Relaxed surfaces of Li2MgSnSe4 (Pmn21)

Miller indices refer to the conventional cell with roughly a = 8.4 Å, b = 7.2 Å, c = 6.7 Å. A slab's termination, or an adsorbate's site, needn't be the most stable one. Unless it was free, the lattice is the bulk crystal's, which may come from another functional.

A (010) slab (8 Li, 4 Mg, 16 Se and 4 Sn atoms), relaxed in r2SCAN+rVV10:
32
Lattice="6.766 0 0 0 8.2349 0 0 0 26.521" pbc="T T F"
Se 4.155 2.072 7.037
Se 4.155 6.163 7.037
Li 6.606 2.053 7.517
Li 6.606 6.182 7.517
Sn 3.44 4.117 8.332
Mg 3.484 0 8.43
Se 0.878 4.117 8.368
Se 0.871 0 8.485
Se 4.243 4.117 10.746
Mg 0.054 4.117 10.792
Sn 0.012 0 10.872
Se 4.247 0 10.888
Li 3.414 2.093 11.991
Li 3.414 6.142 11.991
Se 0.87 2.037 12.109
Se 0.87 6.198 12.109
Se 4.253 2.08 14.412
Se 4.253 6.155 14.412
Li 0.031 2.025 14.53
Li 0.031 6.21 14.53
Se 0.864 4.117 15.633
Sn 3.395 4.117 15.648
Mg 3.437 0 15.729
Se 0.86 0 15.775
Se 4.254 4.117 18.036
Mg 0.101 4.117 18.091
Sn 0.057 0 18.189
Se 4.261 0 18.153
Li 3.223 2.065 19.004
Li 3.223 6.17 19.004
Se 0.772 2.046 19.484
Se 0.772 6.189 19.484

A (120) slab (16 Li, 8 Mg, 32 Se and 8 Sn atoms), relaxed in r2SCAN+rVV10:
64
Lattice="6.766 0 0 0 18.008 0 0 0 28.7947" pbc="T T F"
Se 4.16 4.51 7.104
Se 0.809 7.229 7.387
Li 6.614 4.938 7.522
Mg 3.157 6.617 8.042
Se 4.158 0.754 8.728
Se 0.872 3.241 9.044
Sn 3.432 3.126 9.1
Li 6.611 0.996 9.157
Sn 0.071 8.162 9.635
Se 4.263 8.154 9.687
Se 0.759 10.521 9.855
Li 3.213 10.4 10.114
Se 4.17 15.048 10.388
Li 6.633 15.233 10.809
Se 0.875 17.526 10.874
Mg 3.483 17.478 10.867
Se 4.233 4.244 11.24
Mg 0.057 4.236 11.27
Se 0.885 6.661 11.556
Li 3.438 6.667 11.584
Li 0.081 11.301 12.14
Se 4.288 11.407 12.154
Se 0.889 13.678 12.424
Sn 3.43 13.781 12.442
Sn 0.029 0.498 13.058
Se 4.262 0.527 13.076
Li 3.437 2.897 13.235
Se 0.882 2.872 13.323
Li 0.078 7.612 13.799
Se 4.283 7.593 13.802
Se 0.876 9.975 14.163
Mg 3.452 10.042 14.17
Mg 0.069 14.677 14.625
Se 4.259 14.744 14.631
Se 0.9 17.126 14.993
Li 3.461 17.106 14.996
Se 4.265 3.839 15.472
Li 0.054 3.813 15.56
Se 0.879 6.183 15.718
Sn 3.412 6.213 15.737
Sn 0.047 10.937 16.353
Se 4.272 11.041 16.371
Se 0.905 13.311 16.641
Li 3.464 13.418 16.654
Li 0.055 0.044 17.211
Se 4.268 0.05 17.239
Mg 3.44 2.475 17.524
Se 0.85 2.467 17.555
Mg 0.1 7.241 17.927
Se 4.258 7.192 17.92
Li 3.25 9.486 17.985
Se 0.787 9.671 18.407
Li 6.596 14.319 18.68
Se 4.142 14.197 18.94
Se 0.88 16.564 19.108
Sn 3.454 16.557 19.159
Li 3.228 5.714 19.638
Sn 0.049 3.584 19.695
Se 4.255 3.47 19.751
Se 0.775 5.957 20.067
Mg 6.54 0.093 20.753
Li 3.231 1.773 21.273
Se 4.192 17.49 21.408
Se 0.777 2.2 21.691

A (110) slab (8 Li, 4 Mg, 16 Se and 4 Sn atoms), relaxed in r2SCAN+rVV10:
32
Lattice="6.766 0 0 0 10.993 0 0 0 24.2524" pbc="T T F"
Se 0.82 10.338 7.006
Se 4.185 7.678 7.569
Li 6.659 8.165 7.82
Mg 3.177 9.973 7.801
Se 0.764 3.249 8.324
Li 3.213 3.191 8.633
Sn 0.084 0.934 8.852
Se 4.277 0.937 8.921
Se 0.883 7.013 9.803
Sn 3.428 7.04 9.903
Li 0.093 4.648 10.289
Se 4.289 4.708 10.343
Se 0.911 0.094 11.131
Li 3.473 0.144 11.218
Mg 0.064 8.685 11.559
Se 4.246 8.723 11.609
Se 0.863 4.01 12.644
Mg 3.447 4.048 12.693
Li 0.09 1.596 13.035
Se 4.294 1.646 13.121
Se 0.906 8.025 13.91
Li 3.476 8.085 13.963
Sn 0.045 5.692 14.35
Se 4.266 5.72 14.449
Se 0.894 0.803 15.331
Sn 3.467 0.806 15.401
Li 6.596 9.541 15.619
Se 4.147 9.483 15.929
Li 3.276 4.567 16.433
Mg 6.56 2.76 16.452
Se 0.802 5.054 16.684
Se 4.203 2.394 17.246

A (230) slab (20 Li, 10 Mg, 40 Se and 10 Sn atoms), relaxed in r2SCAN+rVV10 with the first 48 atoms held:
80
Lattice="6.766 0 0 0 28.6784 0 0 0 26.9036" pbc="T T F"
Mg 0.026 4.126 11.297
Se 4.211 4.14 11.321
Se 4.224 11.332 11.324
Se 0.837 13.686 11.298
Li 3.384 20.903 11.333
Se 4.224 25.641 11.342
Li 3.384 6.523 11.356
Se 0.84 6.585 11.379
Li 0.001 11.322 11.389
Sn 3.372 13.722 11.36
Se 4.22 18.539 11.423
Sn 6.755 18.503 11.362
Se 0.84 20.893 11.397
Li 0.001 25.702 11.365
Se 0.828 28.085 11.4
Mg 3.409 28.1 11.425
Li 3.384 3.017 13.424
Se 4.224 7.755 13.433
Mg 0.026 14.918 13.388
Se 4.211 14.932 13.412
Li 3.384 17.316 13.448
Se 4.224 22.124 13.415
Se 0.837 24.478 13.389
Sn 6.755 0.617 13.453
Se 4.22 0.653 13.514
Se 0.84 3.007 13.488
Li 0.001 7.816 13.456
Se 0.828 10.199 13.491
Mg 3.409 10.214 13.516
Se 0.84 17.377 13.47
Li 0.001 22.114 13.48
Sn 3.372 24.514 13.451
Se 4.224 4.238 15.506
Se 0.837 6.592 15.48
Sn 3.372 6.628 15.542
Sn 6.755 11.409 15.544
Li 3.384 13.809 15.515
Se 4.224 18.547 15.524
Li 0.001 18.608 15.547
Mg 0.026 25.71 15.479
Se 4.211 25.725 15.503
Li 3.384 28.108 15.539
Li 0.001 4.228 15.571
Se 4.22 11.445 15.605
Se 0.84 13.8 15.579
Se 0.828 20.991 15.582
Mg 3.409 21.006 15.607
Se 0.84 28.169 15.561
Se 4.143 3.965 7.133
Se 0.778 6.707 7.141
Li 6.591 4.44 7.498
Mg 3.135 6.161 7.82
Se 4.132 0.426 9.162
Se 0.86 2.926 9.189
Se 0.694 10.229 9.233
Se 4.119 14.756 9.173
Se 0.731 17.417 9.182
Sn 3.423 2.833 9.287
Sn 0.035 7.849 9.292
Se 4.223 7.834 9.333
Li 3.142 10.091 9.429
Li 6.584 0.716 9.548
Li 6.598 15.119 9.525
Mg 3.111 16.96 9.82
Mg 6.494 8.172 17.083
Li 3.215 10.012 17.379
Li 3.201 24.416 17.355
Li 6.525 15.04 17.475
Se 0.84 17.298 17.571
Sn 3.418 17.283 17.612
Sn 0.04 22.299 17.617
Se 4.114 7.715 17.722
Se 0.736 10.376 17.731
Se 4.077 14.902 17.67
Se 4.243 22.205 17.714
Se 0.749 24.706 17.742
Mg 6.518 18.971 19.084
Li 3.208 20.692 19.405
Se 4.161 18.424 19.762
Se 0.76 21.166 19.77
